Relaxed surfaces of Y2Zn16In (R3m)

Miller indices refer to the conventional cell with roughly a = 9.1 Å, c = 13.2 Å. A slab's termination, or an adsorbate's site, needn't be the most stable one. Unless it was free, the lattice is the bulk crystal's, which may come from another functional.

A (10-11) slab (2 In, 4 Y and 32 Zn atoms), relaxed in RPBE with the first 16 atoms held:
38
Lattice="6.9345 0 0 -0.832 6.8845 0 0 0 28.5452" pbc="T T F"
Zn 1.262 0.746 11.284
Zn 5.513 5.542 11.284
Zn 5.577 1.204 12.199
Zn 1.339 4.96 12.648
Zn 0.886 2.398 13.328
Zn 3.828 5.717 13.328
Zn 3.124 0.971 13.373
Zn 5.513 3.666 13.373
In -0.422 6.521 14.05
Zn 3.019 3.47 14.495
Zn 0.43 3.89 15.45
Zn 2.292 5.991 15.45
Y 5.279 1.467 15.694
Zn 1.858 1.592 15.806
Zn 4.745 4.848 15.806
Zn 0.054 6.099 16.873
Zn 3.9 2.69 8.134
Zn 2.581 0.634 8.639
Zn 1.283 2.983 8.643
Zn 5.782 4.246 8.639
Zn 3.295 5.253 8.643
Y 6.145 0.7 9.007
Zn 0.861 5.384 9.787
Zn -0.173 3.142 10.943
Zn 2.962 6.68 10.943
Y 3.314 3.21 11.222
Zn 3.065 0.488 17.818
Zn 5.986 3.783 17.818
Y 2.509 3.923 17.94
Zn 0.359 1.476 18.129
Zn 4.68 6.351 18.129
Zn 4.675 2.003 19.327
Zn 0.46 5.739 19.622
Zn 2.171 1.488 20.175
Zn 0.237 3.198 20.234
Zn 4.886 4.551 20.175
Zn 2.956 6.266 20.234
In 6.391 0.481 21.173

A (10-11) slab (2 In, 4 Y and 32 Zn atoms), relaxed in RPBE with the first 19 atoms held:
38
Lattice="6.9345 0 0 -0.832 6.8845 0 0 0 28.5452" pbc="T T F"
Zn 3.9 2.69 6.884
Zn 2.581 0.634 7.389
Zn 1.283 2.983 7.393
Zn 5.782 4.246 7.389
Zn 3.295 5.253 7.393
Y 6.145 0.7 7.757
Zn 0.861 5.384 8.537
Zn -0.173 3.142 9.693
Zn 2.962 6.68 9.693
Zn 1.262 0.746 10.034
Y 3.314 3.21 9.972
Zn 5.513 5.542 10.034
Zn 5.577 1.204 10.949
Zn 1.339 4.96 11.398
Zn 3.124 0.971 12.123
Zn 0.886 2.398 12.078
Zn 5.513 3.666 12.123
Zn 3.828 5.717 12.078
In -0.422 6.521 12.8
Zn 3.004 3.484 13.287
Zn 0.424 3.897 14.228
Zn 2.285 5.996 14.228
Y 5.253 1.491 14.388
Zn 1.831 1.596 14.595
Zn 4.738 4.876 14.595
Zn 0.078 6.078 15.728
Zn 3.076 0.524 16.582
Zn 5.951 3.768 16.582
Y 2.5 3.931 16.719
Zn 0.332 1.489 16.881
Zn 4.664 6.376 16.881
Zn 4.658 2.018 18.133
Zn 0.464 5.736 18.446
Zn 2.145 1.485 18.941
Zn 4.886 4.576 18.941
Zn 0.22 3.196 19
Zn 2.956 6.282 19
In 6.374 0.497 19.938

A (10-11) slab with Cl added as an adsorbate (1 Cl, 2 In, 4 Y and 32 Zn atoms), relaxed in RPBE with the first 19 atoms held:
39
Lattice="6.9345 0 0 -0.832 6.8845 0 0 0 28.5452" pbc="T T F"
In 6.391 0.481 6.123
Zn 2.171 1.488 7.12
Zn 0.237 3.198 7.061
Zn 4.886 4.551 7.12
Zn 2.956 6.266 7.061
Zn 0.46 5.739 7.673
Zn 4.675 2.003 7.969
Zn 0.359 1.476 9.166
Zn 4.68 6.351 9.166
Y 2.509 3.923 9.355
Zn 3.065 0.488 9.477
Zn 5.986 3.783 9.477
Zn 0.054 6.099 10.422
Zn 1.858 1.592 11.489
Zn 4.745 4.848 11.489
Y 5.279 1.467 11.601
Zn 0.43 3.89 11.845
Zn 2.292 5.991 11.845
Zn 3.019 3.47 12.8
In -0.434 6.503 13.28
Zn 3.151 0.953 13.921
Zn 0.89 2.384 13.945
Zn 5.518 3.653 13.939
Zn 3.787 5.678 14.03
Zn 1.3 5 14.817
Zn 5.577 1.172 15.147
Zn 1.256 0.706 15.999
Y 3.329 3.186 16.148
Zn 5.452 5.485 16.114
Zn -0.03 3.091 16.297
Zn 2.958 6.679 16.443
Zn 0.713 5.393 17.608
Y 6.072 0.692 18.431
Zn 2.368 0.716 18.485
Zn 5.71 3.881 18.457
Zn 3.114 5.129 18.634
Zn 1.184 3.03 18.814
Zn 3.735 2.62 19.206
Cl 4.4 6.247 20.534

A (10-11) slab with OH added as an adsorbate (1 H, 2 In, 1 O, 4 Y and 32 Zn atoms), relaxed in RPBE with the first 19 atoms held:
40
Lattice="6.9345 0 0 -0.832 6.8845 0 0 0 28.5452" pbc="T T F"
In 6.391 0.481 6.123
Zn 2.171 1.488 7.12
Zn 0.237 3.198 7.061
Zn 4.886 4.551 7.12
Zn 2.956 6.266 7.061
Zn 0.46 5.739 7.673
Zn 4.675 2.003 7.969
Zn 0.359 1.476 9.166
Zn 4.68 6.351 9.166
Y 2.509 3.923 9.355
Zn 3.065 0.488 9.477
Zn 5.986 3.783 9.477
Zn 0.054 6.099 10.422
Zn 1.858 1.592 11.489
Zn 4.745 4.848 11.489
Y 5.279 1.467 11.601
Zn 0.43 3.89 11.845
Zn 2.292 5.991 11.845
Zn 3.019 3.47 12.8
In -0.436 6.503 13.281
Zn 3.154 0.951 13.925
Zn 0.894 2.389 13.95
Zn 5.52 3.651 13.942
Zn 3.793 5.678 14.023
Zn 1.3 5.002 14.819
Zn 5.575 1.176 15.151
Zn 1.25 0.691 15.988
Zn 5.457 5.477 16.124
Y 3.332 3.188 16.153
Zn 0.001 3.092 16.305
Zn 2.955 6.64 16.432
Zn 0.73 5.407 17.647
Y 6.046 0.688 18.446
Zn 2.374 0.772 18.44
Zn 5.706 3.865 18.42
Zn 3.131 5.173 18.715
Zn 1.173 3.063 18.889
Zn 3.718 2.674 19.226
O 4.331 6.33 20.024
H 4.778 5.753 20.663

A (10-11) slab with OH added as an adsorbate (1 H, 2 In, 1 O, 4 Y and 32 Zn atoms), relaxed in RPBE with the first 19 atoms held:
40
Lattice="6.9345 0 0 -0.832 6.8845 0 0 0 28.5452" pbc="T T F"
Zn 3.9 2.69 6.884
Zn 2.581 0.634 7.389
Zn 1.283 2.983 7.393
Zn 5.782 4.246 7.389
Zn 3.295 5.253 7.393
Y 6.145 0.7 7.757
Zn 0.861 5.384 8.537
Zn -0.173 3.142 9.693
Zn 2.962 6.68 9.693
Zn 1.262 0.746 10.034
Y 3.314 3.21 9.972
Zn 5.513 5.542 10.034
Zn 5.577 1.204 10.949
Zn 1.339 4.96 11.398
Zn 3.124 0.971 12.123
Zn 0.886 2.398 12.078
Zn 5.513 3.666 12.123
Zn 3.828 5.717 12.078
In -0.422 6.521 12.8
Zn 3.014 3.479 13.299
Zn 0.441 3.9 14.176
Zn 2.306 6.014 14.24
Y 5.263 1.483 14.412
Zn 1.885 1.583 14.648
Zn 4.726 4.892 14.625
Zn 0.02 6.116 15.589
Zn 6.107 3.767 16.511
Zn 3.011 0.409 16.723
Y 2.524 3.897 16.738
Zn 0.445 1.416 16.998
Zn 4.676 6.336 17.033
Zn 4.844 1.936 17.71
Zn 0.249 5.674 18.176
Zn 4.826 4.331 18.895
Zn 0.307 3.217 19.034
Zn 2.709 5.851 19.047
Zn 2.571 1.949 19.098
In 6.493 0.568 20.036
O 3.314 0.518 20.364
H 2.722 0.304 21.105

A (10-11) slab (2 In, 4 Y and 32 Zn atoms), relaxed in RPBE with the first 19 atoms held:
38
Lattice="6.9345 0 0 -0.832 6.8845 0 0 0 28.5452" pbc="T T F"
In 6.391 0.481 6.123
Zn 2.171 1.488 7.12
Zn 0.237 3.198 7.061
Zn 4.886 4.551 7.12
Zn 2.956 6.266 7.061
Zn 0.46 5.739 7.673
Zn 4.675 2.003 7.969
Zn 0.359 1.476 9.166
Zn 4.68 6.351 9.166
Y 2.509 3.923 9.355
Zn 3.065 0.488 9.477
Zn 5.986 3.783 9.477
Zn 0.054 6.099 10.422
Zn 1.858 1.592 11.489
Zn 4.745 4.848 11.489
Y 5.279 1.467 11.601
Zn 0.43 3.89 11.845
Zn 2.292 5.991 11.845
Zn 3.019 3.47 12.8
In -0.416 6.515 13.275
Zn 3.141 0.945 13.924
Zn 5.546 3.656 13.925
Zn 0.912 2.412 13.998
Zn 3.817 5.692 13.997
Zn 1.304 4.991 14.798
Zn 5.609 1.181 15.135
Zn 1.318 0.742 16.077
Y 3.34 3.191 16.091
Zn 5.526 5.492 16.077
Zn -0.153 3.108 16.402
Zn 3.005 6.672 16.395
Zn 0.884 5.375 17.581
Y 6.164 0.687 18.332
Zn 2.64 0.623 18.692
Zn 1.315 2.96 18.706
Zn 5.816 4.21 18.706
Zn 3.332 5.234 18.698
Zn 3.919 2.684 19.226
